Relaxed surfaces of TiAs2 (Pnnm)

Miller indices refer to the conventional cell with roughly a = 8.9 Å, b = 13.2 Å, c = 3.5 Å. A slab's termination, or an adsorbate's site, needn't be the most stable one. Unless it was free, the lattice is the bulk crystal's, which may come from another functional.

A (110) slab with O added as an adsorbate (32 As, 1 O and 16 Ti atoms), relaxed in r2SCAN with the first 24 atoms held:
49
Lattice="6.9803 0 0 0 15.969 0 0 0 22.0467" pbc="T T F"
As 1.947 11.877 5.955
As 0.064 1.122 6.183
As 3.501 1.122 6.186
As 6.949 10.572 6.178
As 5.271 2.812 6.269
As 1.781 2.872 6.28
As 5.247 7.195 7.415
As 1.781 7.282 7.392
Ti 0.126 12.517 7.839
Ti 3.384 12.6 7.839
As 5.271 14.548 8.168
Ti 1.777 4.723 8.269
Ti 5.282 4.672 8.272
Ti 1.78 1.239 8.415
Ti 5.266 1.2 8.398
As 1.763 14.557 8.411
Ti 0.028 9.032 8.546
Ti 3.522 8.926 8.645
As 5.195 10.96 8.559
As 1.808 10.896 8.883
As 0.051 3.079 9.02
As 3.511 3.08 9.025
As 0.047 6.433 9.159
As 3.522 6.38 9.178
As 3.533 13.553 10.243
As 3.538 0.868 10.318
As 0.014 13.543 10.333
As 0.001 0.827 10.527
As 5.234 9.029 10.554
Ti 3.517 10.997 10.792
As 1.838 8.975 10.889
Ti 0.02 10.926 10.861
Ti 5.263 2.741 11.046
Ti 1.767 2.785 11.039
As 5.278 5.39 11.006
As 1.774 5.416 11.229
Ti 1.922 15.256 11.452
Ti 3.655 7.35 11.599
Ti 6.907 7.43 11.601
Ti 4.85 15.275 11.789
As 1.773 12.63 11.998
As 5.284 12.591 12.051
O 3.373 15.195 12.746
As 6.964 3.272 13.146
As 3.51 3.172 13.232
As 1.702 1.534 13.32
As 0.091 9.347 13.288
As 5.286 1.506 13.386
As 5.098 8.043 13.494

A (110) slab with O added as an adsorbate (32 As, 1 O and 16 Ti atoms), relaxed in r2SCAN with the first 24 atoms held:
49
Lattice="6.9803 0 0 0 15.969 0 0 0 22.0467" pbc="T T F"
As 1.947 11.877 5.955
As 0.064 1.122 6.183
As 3.501 1.122 6.186
As 6.949 10.572 6.178
As 5.271 2.812 6.269
As 1.781 2.872 6.28
As 5.247 7.195 7.415
As 1.781 7.282 7.392
Ti 0.126 12.517 7.839
Ti 3.384 12.6 7.839
As 5.271 14.548 8.168
Ti 1.777 4.723 8.269
Ti 5.282 4.672 8.272
Ti 1.78 1.239 8.415
Ti 5.266 1.2 8.398
As 1.763 14.557 8.411
Ti 0.028 9.032 8.546
Ti 3.522 8.926 8.645
As 5.195 10.96 8.559
As 1.808 10.896 8.883
As 0.051 3.079 9.02
As 3.511 3.08 9.025
As 0.047 6.433 9.159
As 3.522 6.38 9.178
As 0.019 13.46 10.296
As 3.525 13.542 10.251
As 0.013 0.866 10.427
As 3.536 0.863 10.418
As 5.227 8.988 10.622
As 1.887 8.968 10.844
Ti 3.531 10.995 10.782
Ti 1.783 2.732 11.041
Ti 5.265 2.709 11.035
Ti 0.038 10.859 10.953
As 5.3 5.376 11.065
As 1.781 5.373 11.2
Ti 1.76 15.239 11.164
Ti 5.272 15.188 11.169
Ti 0.018 7.417 11.576
Ti 3.627 7.306 11.752
As 1.817 12.722 12.028
As 5.255 12.641 12.055
As 1.779 1.121 13.17
As 5.266 1.074 13.165
As 0.009 2.816 13.259
As 3.543 2.816 13.262
As 0.153 9.433 13.254
O 4.034 7.53 13.44
As 5.879 7.561 13.933

A (110) slab (32 As and 16 Ti atoms), relaxed in r2SCAN with the first 24 atoms held:
48
Lattice="6.9803 0 0 0 15.969 0 0 0 22.0467" pbc="T T F"
As 1.947 11.877 5.955
As 0.064 1.122 6.183
As 3.501 1.122 6.186
As 6.949 10.572 6.178
As 5.271 2.812 6.269
As 1.781 2.872 6.28
As 5.247 7.195 7.415
As 1.781 7.282 7.392
Ti 0.126 12.517 7.839
Ti 3.384 12.6 7.839
As 5.271 14.548 8.168
Ti 1.777 4.723 8.269
Ti 5.282 4.672 8.272
Ti 1.78 1.239 8.415
Ti 5.266 1.2 8.398
As 1.763 14.557 8.411
Ti 0.028 9.032 8.546
Ti 3.522 8.926 8.645
As 5.195 10.96 8.559
As 1.808 10.896 8.883
As 0.051 3.079 9.02
As 3.511 3.08 9.025
As 0.047 6.433 9.159
As 3.522 6.38 9.178
As 0.015 13.477 10.285
As 3.521 13.531 10.268
As 0.01 0.866 10.424
As 3.536 0.862 10.419
As 5.233 9.011 10.558
Ti 3.523 10.983 10.794
As 1.848 8.951 10.885
Ti 0.028 10.875 10.891
Ti 1.778 2.742 11.05
Ti 5.263 2.701 11.032
As 5.281 5.357 11.025
Ti 1.761 15.243 11.167
Ti 5.267 15.185 11.176
As 1.774 5.36 11.285
Ti 3.654 7.313 11.607
Ti 6.915 7.396 11.608
As 1.797 12.722 12.025
As 5.264 12.628 12.052
As 1.775 1.129 13.172
As 5.261 1.068 13.168
As -0.001 2.818 13.261
As 3.544 2.821 13.259
As 0.094 9.341 13.265
As 5.092 8.041 13.491

A (110) slab (32 As and 16 Ti atoms), relaxed in HSE06+D4 with the first 24 atoms held:
48
Lattice="6.9803 0 0 0 15.969 0 0 0 22.0467" pbc="T T F"
As 1.947 11.877 5.955
As 0.064 1.122 6.183
As 3.501 1.122 6.186
As 6.949 10.572 6.178
As 5.271 2.812 6.269
As 1.781 2.872 6.28
As 5.247 7.195 7.415
As 1.781 7.282 7.392
Ti 0.126 12.517 7.839
Ti 3.384 12.6 7.839
As 5.271 14.548 8.168
Ti 1.777 4.723 8.269
Ti 5.282 4.672 8.272
Ti 1.78 1.239 8.415
Ti 5.266 1.2 8.398
As 1.763 14.557 8.411
Ti 0.028 9.032 8.546
Ti 3.522 8.926 8.645
As 5.195 10.96 8.559
As 1.808 10.896 8.883
As 0.051 3.079 9.02
As 3.511 3.08 9.025
As 0.047 6.433 9.159
As 3.522 6.38 9.178
As 0.015 13.479 10.237
As 3.519 13.533 10.217
As 3.532 0.847 10.375
As 0.012 0.851 10.381
As 5.23 9.009 10.532
As 1.84 8.932 10.803
Ti 3.518 10.982 10.759
Ti 5.262 2.684 10.94
Ti 0.026 10.875 10.855
Ti 1.777 2.728 10.959
As 5.273 5.349 10.984
Ti 1.758 15.239 11.112
Ti 5.267 15.186 11.106
As 1.771 5.355 11.225
Ti 3.656 7.304 11.562
Ti 6.915 7.38 11.559
As 5.269 12.629 11.981
As 1.792 12.724 11.964
As 1.771 1.147 13.082
As 5.257 1.082 13.071
As 3.543 2.837 13.138
As 6.973 2.829 13.148
As 0.092 9.374 13.137
As 5.081 8.071 13.397

A (110) slab with O added as an adsorbate (32 As, 1 O and 16 Ti atoms), relaxed in HSE06+D4 with the first 24 atoms held:
49
Lattice="6.9803 0 0 0 15.969 0 0 0 22.0467" pbc="T T F"
As 1.947 11.877 5.955
As 0.064 1.122 6.183
As 3.501 1.122 6.186
As 6.949 10.572 6.178
As 5.271 2.812 6.269
As 1.781 2.872 6.28
As 5.247 7.195 7.415
As 1.781 7.282 7.392
Ti 0.126 12.517 7.839
Ti 3.384 12.6 7.839
As 5.271 14.548 8.168
Ti 1.777 4.723 8.269
Ti 5.282 4.672 8.272
Ti 1.78 1.239 8.415
Ti 5.266 1.2 8.398
As 1.763 14.557 8.411
Ti 0.028 9.032 8.546
Ti 3.522 8.926 8.645
As 5.195 10.96 8.559
As 1.808 10.896 8.883
As 0.051 3.079 9.02
As 3.511 3.08 9.025
As 0.047 6.433 9.159
As 3.522 6.38 9.178
As 0.019 13.464 10.244
As 3.522 13.543 10.205
As 3.535 0.846 10.371
As 0.014 0.854 10.385
As 5.227 8.985 10.591
Ti 3.53 10.991 10.744
As 1.889 8.954 10.793
Ti 5.263 2.693 10.942
Ti 0.032 10.86 10.904
Ti 1.785 2.718 10.95
As 5.292 5.372 11.017
As 1.779 5.368 11.147
Ti 1.756 15.235 11.108
Ti 5.274 15.187 11.099
Ti 0.018 7.407 11.532
Ti 3.628 7.291 11.714
As 5.266 12.632 11.986
As 1.808 12.723 11.965
As 1.776 1.134 13.077
As 5.264 1.088 13.069
As 3.542 2.828 13.142
As 0.005 2.824 13.152
As 0.159 9.439 13.156
O 4.025 7.496 13.388
As 5.874 7.566 13.846

A (110) slab with O added as an adsorbate (32 As, 1 O and 16 Ti atoms), relaxed in HSE06+D4 with the first 24 atoms held:
49
Lattice="6.9803 0 0 0 15.969 0 0 0 22.0467" pbc="T T F"
As 1.947 11.877 5.955
As 0.064 1.122 6.183
As 3.501 1.122 6.186
As 6.949 10.572 6.178
As 5.271 2.812 6.269
As 1.781 2.872 6.28
As 5.247 7.195 7.415
As 1.781 7.282 7.392
Ti 0.126 12.517 7.839
Ti 3.384 12.6 7.839
As 5.271 14.548 8.168
Ti 1.777 4.723 8.269
Ti 5.282 4.672 8.272
Ti 1.78 1.239 8.415
Ti 5.266 1.2 8.398
As 1.763 14.557 8.411
Ti 0.028 9.032 8.546
Ti 3.522 8.926 8.645
As 5.195 10.96 8.559
As 1.808 10.896 8.883
As 0.051 3.079 9.02
As 3.511 3.08 9.025
As 0.047 6.433 9.159
As 3.522 6.38 9.178
As 3.52 13.535 10.211
As 3.539 0.825 10.253
As 0.004 13.532 10.284
As 0.007 0.817 10.489
As 5.234 9.013 10.525
As 1.834 8.941 10.804
Ti 0.018 10.912 10.831
Ti 3.512 10.977 10.757
Ti 5.268 2.723 10.957
Ti 1.762 2.789 10.957
As 5.275 5.378 10.962
As 1.773 5.409 11.189
Ti 1.901 15.237 11.365
Ti 3.658 7.329 11.56
Ti 6.909 7.408 11.558
Ti 4.821 15.255 11.724
As 1.772 12.615 11.939
As 5.291 12.572 11.996
O 3.356 15.183 12.662
As 6.964 3.296 12.999
As 3.513 3.197 13.092
As 1.704 1.541 13.193
As 0.108 9.382 13.153
As 5.281 1.513 13.265
As 5.071 8.122 13.391
